Relaxed structures: Pnma ScAlO3(100) on P3221 SiO2(10-11)

2 cells of ScAlO3(100) on 2 of SiO2(10-11), with [001] along [1-210]; the film is strained by −1.1% and −4.8% in the plane and +2.2% along its normal. The learned potential PET-MAD placed the film on the substrate, for up to three pairs of terminations. DFT then relaxed up to 6 Å on each side of the interface, with the rest of the substrate held and the rest of the film rigid, and the same atoms of each slab alone.

The interface (28 Al, 156 O, 28 Sc and 36 Si atoms), relaxed in r2SCAN+rVV10:
248
Lattice="4.874 0 0 0 13.6808 0 0 0 51.2" pbc="T T F"
O 3.217 0.142 6.88
O 0.78 6.982 6.88
O 3.18 5.485 7.027
O 0.743 12.325 7.027
Si 2.142 6.693 7.49
Si 4.579 13.533 7.49
O 1.702 3.316 7.612
O 4.139 10.157 7.612
Si 2.88 4.304 8.07
Si 0.443 11.144 8.07
O 0.51 1.047 8.225
O 2.947 7.887 8.225
Si 0.67 2.579 8.618
O 4.133 3.442 8.634
Si 3.107 9.419 8.618
O 1.696 10.282 8.634
O 1.983 5.482 9.069
O 4.42 12.323 9.069
O 1.455 2.608 10.067
O 3.892 9.449 10.067
O 3.413 0.697 10.438
O 0.976 7.538 10.438
Si 1.172 5.924 10.459
Si 3.609 12.764 10.459
O 4.59 5.261 10.66
O 2.153 12.101 10.66
Si 2.519 1.904 11.077
Si 0.082 8.745 11.077
O 2.13 5.372 11.635
O 4.567 12.213 11.635
O 3.544 3.045 11.656
O 1.107 9.886 11.656
Si 3.569 4.657 11.783
Si 1.132 11.497 11.783
O 1.675 1.264 12.293
O 4.112 8.105 12.293
O 4.112 5.041 13.251
O 1.675 11.881 13.251
Si 1.132 1.648 13.761
Si 3.569 8.488 13.761
O 1.107 3.26 13.888
O 3.544 10.1 13.888
O 4.529 1.033 13.956
O 2.092 7.874 13.956
Si 0.173 4.455 14.432
Si 2.61 11.295 14.432
O 2.092 1.036 14.909
O 4.529 7.876 14.909
O 1.107 5.65 14.977
O 3.544 12.49 14.977
Si 3.569 0.421 15.104
Si 1.132 7.262 15.104
O 4.112 3.869 15.614
O 1.675 10.709 15.614
O 4.112 0.805 16.572
O 1.675 7.645 16.572
Si 3.569 4.253 17.082
Si 1.132 11.093 17.082
O 3.544 5.864 17.209
O 1.107 12.705 17.209
O 2.092 3.638 17.277
O 4.529 10.478 17.277
Si 0.173 0.219 17.754
Si 2.61 7.059 17.754
O 4.529 3.641 18.231
O 2.092 10.481 18.231
O 1.107 1.414 18.299
O 3.544 8.255 18.299
Si 1.132 3.026 18.426
Si 3.569 9.866 18.426
O 1.675 6.474 18.936
O 4.112 13.314 18.936
O 1.675 3.41 19.894
O 4.112 10.25 19.894
Si 3.671 0.13 20.415
O 3.739 1.757 20.503
Si 1.283 6.892 20.457
O 1.133 8.495 20.493
O 2.145 13.47 20.756
O 4.801 6.162 20.89
Si 0.401 9.851 20.926
Si 2.678 2.859 21.041
O 1.454 11.054 20.965
O 4.591 13.076 21.516
O 2.376 6.481 21.558
Si 1.226 12.497 21.648
O 3.517 4.066 21.69
Si 3.693 5.657 21.945
O 1.776 2.18 22.231
O 4.615 9.765 22.38
O 1.497 12.332 23.209
O 1.116 4.457 23.273
O 4.024 5.934 23.525
Si 1.191 2.881 23.55
O 2.531 9.05 23.632
Si 3.937 9.824 23.812
O 4.732 2.138 24.077
Si 0.541 5.575 24.318
O 2.925 0.238 24.394
O 1.42 6.904 24.389
O 3.559 11.271 24.422
Si 2.373 12.391 24.581
O 2.276 2.783 24.781
Si 1.595 8.437 24.79
Si 3.448 1.636 24.912
O 0.114 9.131 24.854
O 1.298 11.832 25.703
O 0.655 4.863 25.774
O 2.342 8.784 26.208
O 3.553 1.737 26.516
O 3.188 5.789 26.568
O 3.426 12.65 26.588
Sc 2.403 3.982 26.909
O 0.79 0.458 27.099
Sc 2.536 10.769 27.058
Al 0.22 12.407 27.105
O 0.452 7.265 27.161
Al 4.795 5.537 27.376
O 4.514 10.54 27.433
Al 0.065 2.001 27.661
O 4.317 3.756 27.702
Al 0.163 8.875 27.692
Sc 2.444 7.154 27.772
Sc 2.627 0.3 27.884
O 1.612 2.563 28.409
O 1.504 5.17 28.421
O 1.561 12.004 28.428
O 1.598 9.427 28.56
O 3.989 5.919 29.138
O 3.975 8.565 29.091
O 4.011 1.657 29.155
O 4.026 12.713 29.167
Sc 0.106 3.889 29.699
Sc 0.123 10.775 29.669
O 1.879 0.409 29.88
O 1.86 7.252 29.859
Al 2.458 2.12 30.113
Al 2.459 5.548 30.114
Al 2.454 8.959 30.139
Al 2.485 12.386 30.145
O 3.035 3.83 30.348
O 3.062 10.67 30.36
Sc 4.823 0.371 30.563
Sc 4.804 7.239 30.551
O 0.93 2.534 31.13
O 0.934 5.16 31.141
O 0.918 9.382 31.145
O 0.948 11.992 31.146
O 3.368 1.712 31.774
O 3.368 5.948 31.775
O 3.368 8.552 31.774
O 3.368 12.788 31.775
Sc 2.372 3.83 32.381
Sc 2.372 10.671 32.381
O 0.606 0.41 32.566
O 0.606 7.25 32.566
Al 0.024 2.12 32.797
Al 0.024 5.54 32.796
Al 0.024 8.961 32.797
Al 0.024 12.38 32.796
O 4.315 3.83 33.027
O 4.315 10.67 33.027
Sc 2.549 0.41 33.212
Sc 2.549 7.25 33.212
O 1.553 2.527 33.818
O 1.555 5.133 33.819
O 1.553 9.367 33.818
O 1.555 11.973 33.819
O 3.989 1.713 34.444
O 3.991 5.946 34.446
O 3.989 8.553 34.444
O 3.991 12.787 34.446
Sc 0.112 3.831 35.051
Sc 0.112 10.671 35.051
O 1.878 0.41 35.237
O 1.878 7.25 35.237
Al 2.46 2.119 35.467
Al 2.46 5.541 35.467
Al 2.46 8.96 35.467
Al 2.46 12.381 35.467
O 3.043 3.83 35.698
O 3.043 10.67 35.698
Sc 4.808 0.41 35.883
Sc 4.808 7.251 35.883
O 0.93 2.527 36.488
O 0.931 5.132 36.49
O 0.93 9.367 36.488
O 0.931 11.973 36.49
O 3.368 1.712 37.115
O 3.368 5.948 37.115
O 3.368 8.552 37.115
O 3.368 12.788 37.115
Sc 2.372 3.83 37.721
Sc 2.372 10.671 37.721
O 0.606 0.41 37.907
O 0.606 7.25 37.907
Al 0.024 2.12 38.137
Al 0.024 5.54 38.137
Al 0.024 8.961 38.137
Al 0.024 12.38 38.137
O 4.315 3.83 38.367
O 4.315 10.67 38.367
Sc 2.549 0.41 38.553
Sc 2.549 7.25 38.553
O 1.553 2.527 39.158
O 1.555 5.133 39.16
O 1.553 9.367 39.158
O 1.555 11.973 39.16
O 3.982 1.715 39.77
O 3.983 5.945 39.772
O 3.982 8.555 39.77
O 3.983 12.785 39.772
Sc 0.106 3.831 40.366
Sc 0.106 10.671 40.366
O 1.888 0.409 40.619
O 1.888 7.25 40.619
Al 2.473 2.139 40.812
Al 2.473 5.52 40.812
Al 2.473 8.98 40.812
Al 2.473 12.361 40.812
O 3.064 3.83 41.071
O 3.064 10.67 41.071
Sc 4.765 0.409 41.22
Sc 4.765 7.25 41.22
O 0.919 2.493 41.763
O 0.92 5.167 41.765
O 0.919 9.333 41.763
O 0.92 12.007 41.765
O 3.418 1.727 42.437
O 3.418 5.931 42.438
O 3.418 8.568 42.437
O 3.418 12.772 42.438
Sc 2.484 3.831 43.234
Sc 2.484 10.672 43.234
Al 0.141 2.228 43.373
Al 0.142 5.432 43.374
Al 0.141 9.068 43.373
Al 0.142 12.272 43.374
O 0.327 0.41 43.482
O 0.327 7.25 43.482
Sc 2.355 0.41 43.766
Sc 2.355 7.251 43.766
O 4.37 3.829 43.851
O 4.37 10.67 43.851
O 1.705 2.291 44.32
O 1.706 5.371 44.321
O 1.705 9.131 44.32
O 1.706 12.211 44.321

The strained slab of Pnma ScAlO3(100) alone (28 Al, 84 O and 28 Sc atoms), relaxed in r2SCAN+rVV10:
140
Lattice="4.874 0 0 0 13.6808 0 0 0 30.72" pbc="T T F"
O 3.217 1.952 6.509
O 3.217 5.703 6.51
O 3.217 8.792 6.509
O 3.217 12.543 6.51
O 0.547 0.407 6.974
Sc 2.561 3.827 7.043
O 0.547 7.247 6.974
Sc 2.56 10.668 7.043
O 4.599 3.827 7.343
O 4.599 10.668 7.342
Al 4.781 2.007 7.447
Al 4.781 5.647 7.448
Al 4.781 8.848 7.447
Al 4.781 12.487 7.448
Sc 2.44 0.408 7.592
Sc 2.44 7.248 7.592
O 1.504 2.505 8.385
O 1.504 5.148 8.385
O 1.504 9.346 8.385
O 1.504 11.988 8.385
O 4 1.743 9.057
O 4.001 5.91 9.059
O 4 8.583 9.057
O 4.001 12.75 9.059
Sc 0.154 3.827 9.599
Sc 0.154 10.667 9.598
O 1.859 0.406 9.755
O 1.859 7.247 9.755
Al 2.448 2.097 10.011
Al 2.448 5.556 10.011
Al 2.448 8.938 10.011
Al 2.448 12.396 10.011
O 3.034 3.827 10.204
O 3.034 10.667 10.205
Sc 4.815 0.407 10.462
Sc 4.814 7.247 10.462
O 0.936 2.52 11.052
O 0.937 5.132 11.052
O 0.936 9.361 11.052
O 0.937 11.973 11.052
O 3.367 1.708 11.668
O 3.367 5.944 11.669
O 3.367 8.548 11.668
O 3.367 12.785 11.669
Sc 2.371 3.827 12.275
Sc 2.371 10.667 12.275
O 0.605 0.406 12.46
O 0.605 7.247 12.46
Al 0.023 2.117 12.691
Al 0.023 5.536 12.69
Al 0.023 8.957 12.691
Al 0.023 12.377 12.69
O 4.314 3.826 12.921
O 4.314 10.667 12.921
Sc 2.548 0.406 13.107
Sc 2.548 7.247 13.107
O 1.552 2.524 13.712
O 1.554 5.129 13.713
O 1.552 9.364 13.712
O 1.554 11.97 13.713
O 3.989 1.709 14.338
O 3.991 5.943 14.34
O 3.989 8.55 14.338
O 3.991 12.783 14.34
Sc 0.111 3.827 14.945
Sc 0.111 10.668 14.945
O 1.877 0.406 15.131
O 1.877 7.247 15.131
Al 2.459 2.116 15.361
Al 2.459 5.537 15.361
Al 2.459 8.956 15.361
Al 2.459 12.377 15.361
O 3.042 3.826 15.592
O 3.042 10.667 15.592
Sc 4.808 0.407 15.777
Sc 4.808 7.247 15.777
O 0.929 2.523 16.381
O 0.93 5.129 16.384
O 0.929 9.363 16.381
O 0.93 11.969 16.384
O 3.367 1.708 17.009
O 3.367 5.944 17.009
O 3.367 8.548 17.009
O 3.367 12.785 17.009
Sc 2.371 3.827 17.616
Sc 2.371 10.667 17.616
O 0.605 0.406 17.801
O 0.605 7.247 17.801
Al 0.023 2.117 18.031
Al 0.023 5.536 18.031
Al 0.023 8.957 18.031
Al 0.023 12.377 18.031
O 4.314 3.826 18.261
O 4.314 10.667 18.261
Sc 2.548 0.406 18.447
Sc 2.548 7.247 18.447
O 1.552 2.524 19.052
O 1.554 5.129 19.054
O 1.552 9.364 19.052
O 1.554 11.97 19.054
O 3.981 1.712 19.665
O 3.983 5.941 19.666
O 3.981 8.552 19.665
O 3.983 12.782 19.666
Sc 0.105 3.827 20.26
Sc 0.105 10.668 20.26
O 1.887 0.406 20.513
O 1.887 7.246 20.513
Al 2.472 2.136 20.706
Al 2.472 5.517 20.706
Al 2.472 8.976 20.706
Al 2.472 12.357 20.706
O 3.063 3.826 20.965
O 3.063 10.666 20.965
Sc 4.764 0.406 21.114
Sc 4.764 7.246 21.114
O 0.919 2.489 21.657
O 0.919 5.163 21.659
O 0.919 9.33 21.657
O 0.919 12.004 21.659
O 3.417 1.724 22.331
O 3.418 5.928 22.332
O 3.417 8.564 22.331
O 3.418 12.768 22.332
Sc 2.483 3.828 23.128
Sc 2.483 10.668 23.128
Al 0.141 2.224 23.267
Al 0.141 5.428 23.268
Al 0.141 9.064 23.267
Al 0.141 12.268 23.268
O 0.326 0.406 23.376
O 0.326 7.247 23.376
Sc 2.354 0.407 23.66
O 4.369 3.826 23.745
Sc 2.354 7.247 23.66
O 4.369 10.666 23.745
O 1.705 2.287 24.213
O 1.705 5.367 24.215
O 1.705 9.128 24.213
O 1.705 12.207 24.215

The interface (28 Al, 156 O, 28 Sc and 36 Si atoms), relaxed in r2SCAN+rVV10:
248
Lattice="4.874 0 0 0 13.6808 0 0 0 53.76" pbc="T T F"
O 4.256 2.595 7.44
O 1.819 9.435 7.44
Si 3.633 3.105 8.733
Si 1.196 9.945 8.733
O 3.651 4.836 8.932
O 1.214 11.677 8.932
O 2.072 2.795 9.121
O 4.509 9.635 9.121
Si 3.029 5.871 9.896
Si 0.592 12.712 9.896
O 1.151 0.482 9.991
O 3.588 7.322 9.991
O 4.458 2.668 10.129
O 2.021 9.509 10.129
Si 1.095 2.146 10.182
Si 3.532 8.986 10.182
O 1.733 5.514 10.738
O 4.17 12.354 10.738
O 1.631 2.411 11.69
O 4.068 9.251 11.69
Si 1.123 5.906 12.212
Si 3.56 12.747 12.212
O 3.544 0.659 12.315
O 4.487 5.304 12.307
O 1.107 7.499 12.315
O 2.05 12.145 12.307
Si 2.595 1.862 12.841
Si 0.158 8.702 12.841
O 2.075 5.252 13.327
O 4.512 12.092 13.327
O 3.544 3.045 13.386
O 1.107 9.886 13.386
Si 3.569 4.657 13.513
Si 1.132 11.497 13.513
O 1.675 1.264 14.023
O 4.112 8.105 14.023
O 4.112 5.041 14.981
O 1.675 11.881 14.981
Si 1.132 1.648 15.491
Si 3.569 8.488 15.491
O 1.107 3.26 15.618
O 3.544 10.1 15.618
O 4.529 1.033 15.686
O 2.092 7.874 15.686
Si 0.173 4.455 16.163
Si 2.61 11.295 16.163
O 2.092 1.036 16.64
O 4.529 7.876 16.64
O 1.107 5.65 16.708
O 3.544 12.49 16.708
Si 3.569 0.421 16.834
Si 1.132 7.262 16.834
O 4.112 3.869 17.345
O 1.675 10.709 17.345
O 4.112 0.805 18.303
O 1.675 7.645 18.303
Si 3.569 4.253 18.813
Si 1.132 11.093 18.813
O 3.544 5.864 18.939
O 1.107 12.705 18.939
O 2.092 3.638 19.008
O 4.529 10.478 19.008
Si 0.173 0.219 19.484
Si 2.61 7.059 19.484
O 1.107 1.414 20.029
O 4.529 3.641 19.961
O 3.544 8.255 20.029
O 2.092 10.481 19.961
Si 1.132 3.026 20.156
Si 3.569 9.866 20.156
O 1.675 6.474 20.666
O 4.112 13.314 20.666
O 1.675 3.41 21.624
O 4.112 10.25 21.624
Si 1.07 6.839 22.121
O 4.45 6.228 22.237
O 3.483 1.496 22.272
Si 3.868 13.605 22.264
O 0.984 8.415 22.432
Si 2.613 2.74 22.771
Si 0.043 9.673 22.879
O 2.719 12.664 22.883
O 3.625 3.932 23.197
O 0.289 13.354 23.192
Si 3.519 5.512 23.331
O 2.002 6.105 23.274
O 0.98 10.815 23.493
O 3.699 9.216 23.833
Si 1.409 12.353 23.787
O 1.678 2.344 23.984
O 4.101 5.837 24.826
Si 3.201 9.329 25.358
O 1.686 12.465 25.389
O 1.634 8.979 25.549
O 4.854 1.557 25.644
Si 1.301 2.413 25.554
O 0.991 4.051 25.843
Si 0.447 5.483 25.752
O 3.567 10.77 25.985
O 4.045 8.184 26.093
O 2.603 2.173 26.434
O 1.141 6.636 26.536
Si 0.681 8.236 26.636
Si 2.789 12.104 26.57
O 3.815 13.319 26.664
Si 3.861 1.251 27.019
O 0.115 2.072 27.983
O 0.599 8.938 28.05
O 2.395 11.669 28.091
O 2.911 1.046 28.578
O 3.035 4.985 28.682
O 2.975 7.944 28.728
Sc 3.764 9.713 29.135
O 0.694 13.347 29.219
Sc 3.751 3.133 29.27
O 0.793 6.471 29.275
Al 1.253 1.369 29.358
Al 1.403 8.17 29.594
Al 1.332 11.717 29.62
O 1.779 3.088 29.708
Al 1.49 4.893 29.687
Sc 3.773 6.477 29.874
O 1.915 9.989 29.89
Sc 3.728 13.444 30.001
O 4.574 11.299 30.354
O 4.662 1.73 30.6
O 4.764 4.38 30.613
O 4.729 8.64 30.616
O 2.228 1.013 31.217
O 2.244 12.111 31.168
O 2.293 5.186 31.271
O 2.23 7.831 31.282
Sc 1.25 3.027 31.788
Sc 1.271 9.872 31.842
O 4.397 6.507 31.985
O 4.359 13.337 31.993
Al 3.769 1.377 32.242
Al 3.819 4.807 32.246
Al 3.791 8.196 32.228
Al 3.768 11.643 32.203
O 3.221 9.938 32.446
O 3.209 3.09 32.452
Sc 1.427 13.382 32.644
Sc 1.446 6.497 32.665
O 0.448 11.248 33.2
O 0.438 1.755 33.253
O 0.45 4.373 33.262
O 0.425 8.62 33.281
O 2.88 0.967 33.877
O 2.88 5.204 33.878
O 2.88 7.807 33.877
O 2.88 12.044 33.878
Sc 3.876 3.086 34.484
Sc 3.876 9.926 34.484
O 0.768 6.506 34.669
O 0.768 13.346 34.669
Al 1.35 1.376 34.9
Al 1.35 4.795 34.9
Al 1.35 8.216 34.9
Al 1.35 11.636 34.9
O 1.933 3.086 35.13
O 1.933 9.926 35.13
Sc 3.699 6.506 35.316
Sc 3.699 13.346 35.316
O 4.695 1.783 35.921
O 4.693 4.388 35.923
O 4.695 8.623 35.921
O 4.693 11.229 35.923
O 2.259 0.968 36.547
O 2.257 5.202 36.549
O 2.259 7.809 36.547
O 2.257 12.042 36.549
Sc 1.262 3.086 37.154
Sc 1.262 9.927 37.154
O 4.37 6.506 37.34
O 4.37 13.346 37.34
Al 3.788 1.375 37.571
Al 3.788 4.796 37.57
Al 3.788 8.215 37.571
Al 3.788 11.636 37.57
O 3.205 3.085 37.801
O 3.205 9.926 37.801
Sc 1.44 6.506 37.986
Sc 1.44 13.347 37.986
O 0.444 1.782 38.591
O 0.443 4.388 38.593
O 0.444 8.623 38.591
O 0.443 11.228 38.593
O 2.88 0.967 39.218
O 2.88 5.204 39.219
O 2.88 7.807 39.218
O 2.88 12.044 39.219
Sc 3.876 3.086 39.825
Sc 3.876 9.926 39.825
O 0.768 6.506 40.01
O 0.768 13.346 40.01
Al 1.35 1.376 40.241
Al 1.35 4.795 40.24
Al 1.35 8.216 40.241
Al 1.35 11.636 40.24
O 1.933 3.086 40.47
O 1.933 9.926 40.47
Sc 3.699 6.506 40.656
Sc 3.699 13.346 40.656
O 4.695 1.783 41.261
O 4.693 4.388 41.263
O 4.695 8.623 41.261
O 4.693 11.229 41.263
O 2.266 0.97 41.874
O 2.265 5.2 41.875
O 2.266 7.811 41.874
O 2.265 12.041 41.875
Sc 1.268 3.086 42.47
Sc 1.268 9.927 42.47
O 4.36 6.505 42.722
O 4.36 13.345 42.722
Al 3.776 1.395 42.915
Al 3.775 4.776 42.915
Al 3.776 8.235 42.915
Al 3.775 11.616 42.915
O 3.184 3.085 43.174
O 3.184 9.926 43.174
Sc 1.483 6.505 43.324
Sc 1.483 13.346 43.324
O 0.455 1.748 43.866
O 0.454 4.422 43.868
O 0.455 8.589 43.866
O 0.454 11.263 43.868
O 2.83 0.983 44.54
O 2.83 5.187 44.541
O 2.83 7.823 44.54
O 2.83 12.027 44.541
Sc 3.764 3.087 45.337
Sc 3.764 9.927 45.337
Al 1.233 1.483 45.476
Al 1.232 4.687 45.477
Al 1.233 8.324 45.476
Al 1.232 11.527 45.477
O 1.047 6.506 45.585
O 1.047 13.346 45.585
Sc 3.893 6.506 45.87
Sc 3.893 13.346 45.87
O 1.878 3.085 45.955
O 1.878 9.925 45.955
O 4.543 1.546 46.423
O 4.542 4.626 46.425
O 4.543 8.387 46.423
O 4.542 11.466 46.425
